Relaxed structures from a DFT study of PO adsorbed on Si-terminated CoSi2(111)

They can include metastable forms and reference structures, such as a clean host or a free molecule. Learned potentials proposed many of the starting structures, and made any amorphous part.

A slab (Co36OPSi72), relaxed in rev-vdW-DF2 with the first 54 atoms held:
110
Lattice="11.3475 0 0 -5.6737 9.8272 0 0 0 25" pbc="T T F"
Si 0 2.184 6
Si 3.783 2.184 6
Si 7.565 2.184 6
Si -1.891 5.46 6
Si 1.891 5.46 6
Si 5.674 5.46 6
Si -3.782 8.735 6
Si 0 8.735 6
Si 3.783 8.735 6
Co 1.891 1.092 6.772
Co 5.674 1.092 6.772
Co 9.456 1.092 6.772
Co 0 4.368 6.772
Co 3.783 4.368 6.772
Co 7.565 4.368 6.772
Co -1.891 7.643 6.772
Co 1.891 7.643 6.772
Co 5.674 7.643 6.772
Si 0 0 7.544
Si 3.783 0 7.544
Si 7.565 0 7.544
Si -1.891 3.276 7.544
Si 1.891 3.276 7.544
Si 5.674 3.276 7.544
Si -3.783 6.552 7.544
Si 0 6.552 7.544
Si 3.783 6.552 7.544
Si 1.891 1.092 9.088
Si 5.674 1.092 9.088
Si 9.456 1.092 9.088
Si 0 4.368 9.088
Si 3.783 4.368 9.088
Si 7.565 4.368 9.088
Si -1.891 7.643 9.088
Si 1.891 7.643 9.088
Si 5.674 7.643 9.088
Co 0 0 9.861
Co 3.783 0 9.861
Co 7.565 0 9.861
Co -1.891 3.276 9.861
Co 1.891 3.276 9.861
Co 5.674 3.276 9.861
Co -3.783 6.552 9.861
Co 0 6.552 9.861
Co 3.783 6.552 9.861
Si 0 2.184 10.633
Si 3.783 2.184 10.633
Si 7.565 2.184 10.633
Si -1.891 5.46 10.633
Si 1.891 5.46 10.633
Si 5.674 5.46 10.633
Si -3.782 8.735 10.633
Si 0 8.735 10.633
Si 3.783 8.735 10.633
Si -1.86 3.259 12.196
Si 1.921 3.258 12.184
Si 5.705 3.26 12.184
Si -3.739 6.541 12.195
Si 0.021 6.54 12.194
Si 3.812 6.544 12.183
Si -5.641 9.814 12.192
Si -1.858 9.796 12.192
Si 1.923 9.817 12.194
Co 3.811 2.144 12.925
Co 1.901 5.454 12.927
Co 5.72 5.458 12.925
Co -3.757 8.722 12.944
Co 0.034 8.721 12.945
Co 0.031 2.174 12.951
Co 7.589 2.176 12.95
Co -1.863 5.443 12.952
Co 3.81 8.731 12.95
Si 3.808 4.359 13.609
Si 1.911 1.078 13.719
Si 5.7 1.077 13.717
Si 9.479 1.085 13.713
Si 0.026 4.357 13.727
Si 7.585 4.359 13.726
Si -1.868 7.633 13.721
Si 1.919 7.625 13.714
Si 5.693 7.628 13.712
Si 3.808 2.133 15.235
Si 5.683 5.436 15.249
Si 0.016 2.167 15.263
Si 7.6 2.168 15.263
Si -1.866 5.438 15.271
Si 1.929 5.438 15.252
Si -3.768 8.724 15.262
Si 0.038 8.723 15.262
Si 3.807 8.733 15.272
Co 3.802 4.315 15.865
Co 1.912 1.089 16.035
Co 5.699 1.089 16.034
Co 9.48 1.09 16.021
Co 0.042 4.353 16.042
Co 7.569 4.356 16.04
Co -1.866 7.633 16.023
Co 1.934 7.612 16.017
Co 5.68 7.612 16.015
Si -1.875 3.283 16.699
Si 5.693 3.277 16.75
Si -3.763 6.553 16.681
Si 0.017 6.552 16.69
Si -5.654 9.801 16.694
Si -1.873 9.81 16.683
Si 1.907 9.8 16.694
Si 1.909 3.275 16.758
Si 3.803 6.504 16.781
P 3.804 4.125 18.112
O 3.809 5.778 18.358

A slab (Co36OPSi72), relaxed in rev-vdW-DF2 with the first 54 atoms held:
110
Lattice="11.3475 0 0 -5.6737 9.8272 0 0 0 25" pbc="T T F"
Si 0 2.184 6
Si 3.783 2.184 6
Si 7.565 2.184 6
Si -1.891 5.46 6
Si 1.891 5.46 6
Si 5.674 5.46 6
Si -3.782 8.735 6
Si 0 8.735 6
Si 3.783 8.735 6
Co 1.891 1.092 6.772
Co 5.674 1.092 6.772
Co 9.456 1.092 6.772
Co 0 4.368 6.772
Co 3.783 4.368 6.772
Co 7.565 4.368 6.772
Co -1.891 7.643 6.772
Co 1.891 7.643 6.772
Co 5.674 7.643 6.772
Si 0 0 7.544
Si 3.783 0 7.544
Si 7.565 0 7.544
Si -1.891 3.276 7.544
Si 1.891 3.276 7.544
Si 5.674 3.276 7.544
Si -3.783 6.552 7.544
Si 0 6.552 7.544
Si 3.783 6.552 7.544
Si 1.891 1.092 9.088
Si 5.674 1.092 9.088
Si 9.456 1.092 9.088
Si 0 4.368 9.088
Si 3.783 4.368 9.088
Si 7.565 4.368 9.088
Si -1.891 7.643 9.088
Si 1.891 7.643 9.088
Si 5.674 7.643 9.088
Co 0 0 9.861
Co 3.783 0 9.861
Co 7.565 0 9.861
Co -1.891 3.276 9.861
Co 1.891 3.276 9.861
Co 5.674 3.276 9.861
Co -3.783 6.552 9.861
Co 0 6.552 9.861
Co 3.783 6.552 9.861
Si 0 2.184 10.633
Si 3.783 2.184 10.633
Si 7.565 2.184 10.633
Si -1.891 5.46 10.633
Si 1.891 5.46 10.633
Si 5.674 5.46 10.633
Si -3.782 8.735 10.633
Si 0 8.735 10.633
Si 3.783 8.735 10.633
Si -1.852 3.271 12.184
Si 1.933 3.275 12.194
Si 5.709 3.257 12.182
Si -3.759 6.526 12.194
Si 0.006 6.546 12.201
Si 3.8 6.514 12.195
Si -5.645 9.807 12.185
Si -1.856 9.818 12.195
Si 1.917 9.805 12.181
Co 0.045 2.182 12.92
Co 3.825 2.181 12.949
Co 7.604 2.171 12.902
Co -3.757 8.718 12.93
Co 3.8 8.695 12.924
Co -1.882 5.439 12.972
Co 5.694 5.426 12.954
Co 1.889 5.458 12.956
Co 0.029 8.737 12.963
Si 9.497 1.068 13.637
Si 1.928 1.081 13.696
Si 5.71 1.098 13.737
Si 0.005 4.353 13.749
Si 3.783 4.365 13.729
Si 7.575 4.351 13.749
Si -1.867 7.635 13.718
Si 5.698 7.622 13.702
Si 1.904 7.639 13.751
Si 7.66 2.15 15.142
Si 0.077 2.154 15.216
Si -3.757 8.723 15.244
Si 3.816 8.688 15.228
Si 3.829 2.184 15.265
Si -1.908 5.43 15.302
Si 5.687 5.437 15.265
Si 1.85 5.473 15.275
Si 0.039 8.796 15.296
Co 9.534 1.037 15.908
Co 1.953 1.08 16.001
Co 3.724 4.392 16.037
Co -1.856 7.649 16.015
Co 5.697 7.613 16.007
Co 5.79 1.184 16.089
Co -0.045 4.338 16.078
Co 7.515 4.31 16.087
Co 1.893 7.674 16.082
Si 3.834 0.015 16.686
Si 1.863 3.258 16.702
Si 0.006 6.546 16.718
Si -3.763 6.578 16.675
Si 3.779 6.57 16.697
Si -5.621 9.807 16.663
Si 7.669 0.05 16.791
Si 9.496 3.101 16.758
Si 5.496 3.339 16.789
O 8.115 3.237 17.829
P 6.868 2.024 18.18
